Relaxed surfaces of ZnFe2O4 (Fd-3m)

Miller indices refer to the conventional cell with roughly a = 8.4 Å. A slab's termination, or an adsorbate's site, needn't be the most stable one. Unless it was free, the lattice is the bulk crystal's, which may come from another functional.

A (110) slab with H2O added as an adsorbate (16 Fe, 2 H, 33 O and 8 Zn atoms), relaxed in r2SCAN+U with the first 17 atoms held:
59
Lattice="5.9703 0 0 0 8.4594 0 0 0 26.3182" pbc="T T F"
O 2.981 6.606 5.873
O 2.978 1.856 6.121
Fe 2.976 8.339 6.132
Zn 2.98 5.311 7.253
O 1.572 0.136 7.488
O 4.381 0.136 7.491
Fe 1.618 2.228 7.498
Fe 4.336 2.226 7.499
O 1.452 4.091 7.489
O 4.506 4.089 7.487
Zn 5.962 7.667 7.852
O 5.963 2.14 8.677
Fe 5.963 4.263 8.727
O 2.977 2.022 8.907
Fe 2.978 8.436 9.014
O 5.964 6.239 9.052
O 2.979 6.436 9.055
Zn 5.964 1.083 10.383
O 1.355 4.292 10.395
O 4.604 4.292 10.395
Fe 1.504 6.284 10.431
Fe 4.453 6.285 10.431
O 1.587 8.348 10.439
O 4.371 8.349 10.439
Zn 2.979 3.216 10.479
Fe 5.965 4.196 11.844
O 5.964 6.235 11.785
O 2.979 6.408 11.82
O 2.981 2.003 12.033
O 5.966 2.179 12.016
Fe 2.98 8.428 11.969
Zn 5.969 7.452 13.325
O 1.622 0.068 13.436
O 4.342 0.067 13.428
Fe 1.486 2.076 13.398
Fe 4.479 2.072 13.398
O 1.381 4.125 13.373
O 4.58 4.124 13.374
Zn 2.979 5.291 13.463
O 2.982 2.023 14.769
O 5.97 2.206 14.772
Fe 5.965 4.214 14.791
O 0.009 6.269 14.916
Fe 2.987 0.042 15.071
O 2.97 6.394 15.137
Zn 2.984 3.237 16.264
O 1.403 4.34 16.325
O 4.548 4.382 16.296
Fe 1.367 6.449 16.32
Fe 4.602 6.444 16.306
O 1.557 8.334 16.392
O 4.43 8.313 16.351
Zn 0.006 1.075 16.497
Fe 5.961 4.116 17.631
O 0 6.073 17.701
H 2.871 1.27 17.857
O 5.734 2.356 17.931
O 3.183 2.179 17.962
H 4.198 2.134 18.093

A (110) slab with H2O added as an adsorbate (16 Fe, 2 H, 33 O and 8 Zn atoms), relaxed in r2SCAN+U with the first 17 atoms held:
59
Lattice="5.9703 0 0 0 8.4594 0 0 0 26.3182" pbc="T T F"
O 2.981 6.606 5.873
O 2.978 1.856 6.121
Fe 2.976 8.339 6.132
Zn 2.98 5.311 7.253
O 1.572 0.136 7.488
O 4.381 0.136 7.491
Fe 1.618 2.228 7.498
Fe 4.336 2.226 7.499
O 1.452 4.091 7.489
O 4.506 4.089 7.487
Zn 5.962 7.667 7.852
O 5.963 2.14 8.677
Fe 5.963 4.263 8.727
O 2.977 2.022 8.907
Fe 2.978 8.436 9.014
O 5.964 6.239 9.052
O 2.979 6.436 9.055
Zn 5.963 1.078 10.378
O 1.352 4.292 10.399
O 4.603 4.292 10.399
Fe 1.5 6.284 10.431
Fe 4.455 6.286 10.431
O 1.585 8.346 10.434
O 4.371 8.348 10.436
Zn 2.978 3.215 10.482
Fe 5.962 4.198 11.849
O 5.962 6.231 11.795
O 2.978 6.41 11.81
O 2.978 1.999 12.033
O 5.962 2.179 12.009
Fe 2.977 8.426 11.967
O 1.615 0.057 13.425
O 4.34 0.056 13.424
Fe 1.467 2.054 13.389
Fe 4.488 2.052 13.39
O 1.388 4.12 13.385
O 4.567 4.119 13.387
Zn 2.977 5.319 13.446
Zn 5.963 7.423 13.373
O 2.978 1.998 14.759
O 5.964 2.213 14.765
Fe 5.961 4.234 14.796
O 5.965 6.255 14.967
Fe 2.978 0.011 15.075
O 2.976 6.377 15.134
Zn 2.975 3.438 15.936
O 1.394 4.345 16.332
O 4.557 4.343 16.331
Fe 1.373 6.44 16.391
Fe 4.577 6.445 16.384
O 1.535 8.33 16.361
O 4.429 8.337 16.352
Zn 5.968 1.095 16.529
Fe 5.959 4.071 17.666
O 5.956 6.039 17.764
O 5.967 2.341 17.985
O 2.99 6.677 18.014
H 2.994 7.652 18.029
H 3.098 6.35 18.913

A (110) slab with H2O added as an adsorbate (16 Fe, 2 H, 33 O and 8 Zn atoms), relaxed in r2SCAN+U with the first 17 atoms held:
59
Lattice="5.9703 0 0 0 8.4594 0 0 0 26.3182" pbc="T T F"
O 2.981 6.606 5.873
O 2.978 1.856 6.121
Fe 2.976 8.339 6.132
Zn 2.98 5.311 7.253
O 1.572 0.136 7.488
O 4.381 0.136 7.491
Fe 1.618 2.228 7.498
Fe 4.336 2.226 7.499
O 1.452 4.091 7.489
O 4.506 4.089 7.487
Zn 5.962 7.667 7.852
O 5.963 2.14 8.677
Fe 5.963 4.263 8.727
O 2.977 2.022 8.907
Fe 2.978 8.436 9.014
O 5.964 6.239 9.052
O 2.979 6.436 9.055
Zn 5.965 1.08 10.381
O 1.35 4.292 10.4
O 4.6 4.292 10.395
Fe 1.497 6.283 10.438
Fe 4.455 6.284 10.431
O 1.586 8.348 10.432
O 4.373 8.35 10.437
Zn 2.976 3.215 10.482
O 5.958 6.231 11.804
O 2.978 6.413 11.805
Fe 5.954 4.194 11.851
O 2.982 1.997 12.035
O 5.957 2.178 12.008
Fe 2.985 8.431 11.95
O 1.589 0.047 13.397
O 4.328 0.044 13.447
Fe 1.467 2.075 13.378
Fe 4.485 2.052 13.413
O 1.388 4.128 13.378
O 4.571 4.114 13.384
Zn 2.986 5.317 13.444
Zn 5.94 7.376 13.427
O 2.965 1.97 14.764
O 0.003 2.207 14.75
Fe 0 4.288 14.8
Fe 2.88 8.399 14.971
O 5.931 6.277 15.058
O 2.991 6.401 15.102
Zn 2.952 3.413 15.96
O 1.358 4.303 16.313
O 4.574 4.267 16.305
O 1.544 8.34 16.335
Zn 0.127 1.172 16.489
Fe 4.48 6.301 16.505
Fe 1.406 6.435 16.544
O 4.417 8.408 16.463
H 3.927 0.214 17.253
Fe 5.961 4.042 17.694
O 5.925 6 17.813
O 2.963 6.191 17.787
O 5.928 2.307 17.999
H 2.983 6.584 18.661

A (110) slab with NH3 added as an adsorbate (16 Fe, 3 H, 1 N, 32 O and 8 Zn atoms), relaxed in r2SCAN+U with the first 17 atoms held:
60
Lattice="5.9703 0 0 0 8.4594 0 0 0 26.3182" pbc="T T F"
O 2.981 6.606 5.873
O 2.978 1.856 6.121
Fe 2.976 8.339 6.132
Zn 2.98 5.311 7.253
O 1.572 0.136 7.488
O 4.381 0.136 7.491
Fe 1.618 2.228 7.498
Fe 4.336 2.226 7.499
O 1.452 4.091 7.489
O 4.506 4.089 7.487
Zn 5.962 7.667 7.852
O 5.963 2.14 8.677
Fe 5.963 4.263 8.727
O 2.977 2.022 8.907
Fe 2.978 8.436 9.014
O 5.964 6.239 9.052
O 2.979 6.436 9.055
Zn 5.962 1.077 10.379
O 1.353 4.291 10.397
O 4.604 4.292 10.399
Fe 1.501 6.284 10.431
Fe 4.456 6.287 10.432
O 1.583 8.346 10.433
O 4.37 8.348 10.436
Zn 2.979 3.215 10.482
O 5.963 6.23 11.794
O 2.978 6.41 11.809
Fe 5.967 4.197 11.85
O 2.976 1.999 12.033
O 5.967 2.179 12.009
Fe 2.971 8.426 11.969
O 1.617 0.055 13.43
O 4.342 0.059 13.416
Fe 1.471 2.051 13.397
Fe 4.491 2.051 13.383
O 1.386 4.122 13.38
O 4.565 4.113 13.387
Zn 2.982 5.314 13.441
Zn 5.961 7.424 13.373
O 2.988 1.997 14.763
O 5.967 2.213 14.765
Fe 5.956 4.234 14.795
O 5.924 6.249 14.96
Fe 3.021 0.015 15.087
O 2.991 6.372 15.134
Zn 3.006 3.433 15.946
O 1.414 4.348 16.292
Fe 1.354 6.448 16.293
O 4.487 8.329 16.329
O 4.579 4.344 16.368
O 1.572 8.32 16.363
Zn 0.04 1.094 16.527
Fe 4.532 6.441 16.466
Fe 0.047 4.071 17.661
O 0.088 6.044 17.768
O 0.081 2.342 17.977
H 2.853 7.644 18.232
N 3.251 6.711 18.319
H 2.563 6.121 18.779
H 4.068 6.782 18.921

A (110) slab with NH3 added as an adsorbate (16 Fe, 3 H, 1 N, 32 O and 8 Zn atoms), relaxed in r2SCAN+U with the first 17 atoms held:
60
Lattice="5.9703 0 0 0 8.4594 0 0 0 26.3182" pbc="T T F"
O 2.981 6.606 5.873
O 2.978 1.856 6.121
Fe 2.976 8.339 6.132
Zn 2.98 5.311 7.253
O 1.572 0.136 7.488
O 4.381 0.136 7.491
Fe 1.618 2.228 7.498
Fe 4.336 2.226 7.499
O 1.452 4.091 7.489
O 4.506 4.089 7.487
Zn 5.962 7.667 7.852
O 5.963 2.14 8.677
Fe 5.963 4.263 8.727
O 2.977 2.022 8.907
Fe 2.978 8.436 9.014
O 5.964 6.239 9.052
O 2.979 6.436 9.055
Zn 5.964 1.082 10.38
O 1.35 4.292 10.404
O 4.605 4.293 10.404
Fe 1.502 6.283 10.43
Fe 4.454 6.285 10.429
O 1.584 8.348 10.433
O 4.372 8.35 10.435
Zn 2.978 3.219 10.48
O 5.963 6.233 11.788
O 2.978 6.411 11.811
Fe 5.962 4.204 11.867
O 2.977 2.007 12.034
O 5.963 2.184 12.01
Fe 2.978 8.432 11.965
Zn 5.964 7.445 13.339
O 1.618 0.066 13.417
O 4.339 0.066 13.416
Fe 1.471 2.061 13.391
Fe 4.485 2.06 13.39
O 1.382 4.12 13.401
O 4.573 4.118 13.403
Zn 2.978 5.308 13.438
O 2.98 2.016 14.773
O 5.963 2.205 14.766
Fe 5.961 4.198 14.839
O 5.964 6.236 14.903
Fe 2.98 0.035 15.082
O 2.98 6.362 15.135
Zn 2.98 3.443 15.979
Fe 1.35 6.452 16.31
Fe 4.608 6.456 16.311
O 1.533 8.317 16.322
O 4.43 8.322 16.32
O 1.398 4.361 16.391
O 4.562 4.355 16.39
Zn 5.968 1.067 16.546
O 5.962 6.161 17.677
Fe 5.962 4.068 17.759
O 0.023 2.298 17.965
N 5.923 4.441 19.916
H 0.085 5.431 20.084
H 5.039 4.151 20.317
H 0.677 3.905 20.378

A (110) slab with NH3 added as an adsorbate (16 Fe, 3 H, 1 N, 32 O and 8 Zn atoms), relaxed in r2SCAN+U with the first 17 atoms held:
60
Lattice="5.9703 0 0 0 8.4594 0 0 0 26.3182" pbc="T T F"
O 2.981 6.606 5.873
O 2.978 1.856 6.121
Fe 2.976 8.339 6.132
Zn 2.98 5.311 7.253
O 1.572 0.136 7.488
O 4.381 0.136 7.491
Fe 1.618 2.228 7.498
Fe 4.336 2.226 7.499
O 1.452 4.091 7.489
O 4.506 4.089 7.487
Zn 5.962 7.667 7.852
O 5.963 2.14 8.677
Fe 5.963 4.263 8.727
O 2.977 2.022 8.907
Fe 2.978 8.436 9.014
O 5.964 6.239 9.052
O 2.979 6.436 9.055
Zn 5.964 1.084 10.386
O 1.353 4.29 10.394
O 4.602 4.29 10.394
Fe 1.504 6.282 10.432
Fe 4.452 6.284 10.431
O 1.585 8.348 10.438
O 4.371 8.349 10.44
Zn 2.978 3.214 10.481
Fe 5.962 4.191 11.843
O 5.962 6.232 11.783
O 2.978 6.407 11.82
O 2.977 2.004 12.037
O 5.963 2.176 12.022
Fe 2.977 8.429 11.965
Zn 5.963 7.452 13.319
O 1.618 0.067 13.43
O 4.338 0.066 13.428
Fe 1.482 2.076 13.408
Fe 4.474 2.073 13.407
O 1.376 4.122 13.371
O 4.578 4.12 13.372
Zn 2.978 5.282 13.46
O 2.979 2.024 14.776
O 5.964 2.204 14.785
Fe 5.962 4.208 14.79
O 5.965 6.265 14.909
Fe 2.977 0.036 15.054
O 2.975 6.397 15.126
Zn 2.974 3.188 16.33
O 1.41 4.357 16.308
O 4.534 4.362 16.303
Fe 1.361 6.44 16.303
Fe 4.594 6.446 16.297
O 1.547 8.321 16.375
O 4.422 8.325 16.359
Zn 0.001 1.088 16.536
H 2.931 1.038 17.65
Fe 5.953 4.122 17.617
O 5.96 6.08 17.696
N 2.98 2.005 17.977
O 5.955 2.375 17.996
H 3.857 2.102 18.491
H 2.158 2.158 18.558

A (110) slab (16 Fe, 32 O and 8 Zn atoms), relaxed in r2SCAN+U with the first 17 atoms held:
56
Lattice="5.9703 0 0 0 8.4594 0 0 0 26.3182" pbc="T T F"
O 2.981 6.606 5.873
O 2.978 1.856 6.121
Fe 2.976 8.339 6.132
Zn 2.98 5.311 7.253
O 1.572 0.136 7.488
O 4.381 0.136 7.491
Fe 1.618 2.228 7.498
Fe 4.336 2.226 7.499
O 1.452 4.091 7.489
O 4.506 4.089 7.487
Zn 5.962 7.667 7.852
O 5.963 2.14 8.677
Fe 5.963 4.263 8.727
O 2.977 2.022 8.907
Fe 2.978 8.436 9.014
O 5.964 6.239 9.052
O 2.979 6.436 9.055
Zn 5.963 1.08 10.379
O 1.352 4.291 10.4
O 4.604 4.292 10.399
Fe 1.502 6.283 10.43
Fe 4.454 6.285 10.43
O 1.585 8.347 10.435
O 4.371 8.348 10.437
Zn 2.978 3.215 10.482
O 5.963 6.232 11.788
O 2.978 6.409 11.813
Fe 5.962 4.199 11.855
O 2.977 2.002 12.036
O 5.963 2.179 12.011
Fe 2.977 8.428 11.969
Zn 5.963 7.445 13.34
O 1.619 0.062 13.424
O 4.337 0.062 13.424
Fe 1.469 2.055 13.393
Fe 4.486 2.054 13.392
O 1.386 4.119 13.387
O 4.569 4.117 13.388
Zn 2.978 5.309 13.445
O 2.978 2.01 14.771
O 5.963 2.206 14.768
Fe 5.962 4.206 14.81
O 5.962 6.252 14.916
Fe 2.977 0.033 15.095
O 2.977 6.369 15.146
Zn 2.976 3.438 15.97
O 1.395 4.366 16.333
O 4.556 4.366 16.334
Fe 1.349 6.456 16.325
Fe 4.602 6.458 16.324
O 1.52 8.318 16.335
O 4.437 8.32 16.333
Zn 5.965 1.082 16.568
Fe 5.959 4.109 17.691
O 5.961 6.086 17.702
O 5.965 2.376 17.95
